Relaxed structures: AuAl2 with Bi on 1 of 14 Al sites

The cell and atoms relaxed within their starting symmetry. The learned potential PET-MAD chose the sites of any additives.

The crystal (Al13Au7Bi), relaxed in r2SCAN:
{"group": "R3", "cell": {"a": 11.403, "c": 10.532}, "sites": [["Al", "3a", 0, 0, 0.3154], ["Al", "9b", 0.0467, 0.2376, 0.4876], ["Al", "9b", 0.0501, 0.2458, 0.9927], ["Al", "9b", 0.1435, 0.714, 0.8221], ["Al", "9b", 0.144, 0.722, 0.3185], ["Au", "3a", 0, 0, 0.5565], ["Au", "9b", 0.0461, 0.2363, 0.2375], ["Au", "9b", 0.1319, 0.7182, 0.5767], ["Bi", "3a", 0, 0, 0.823]]}
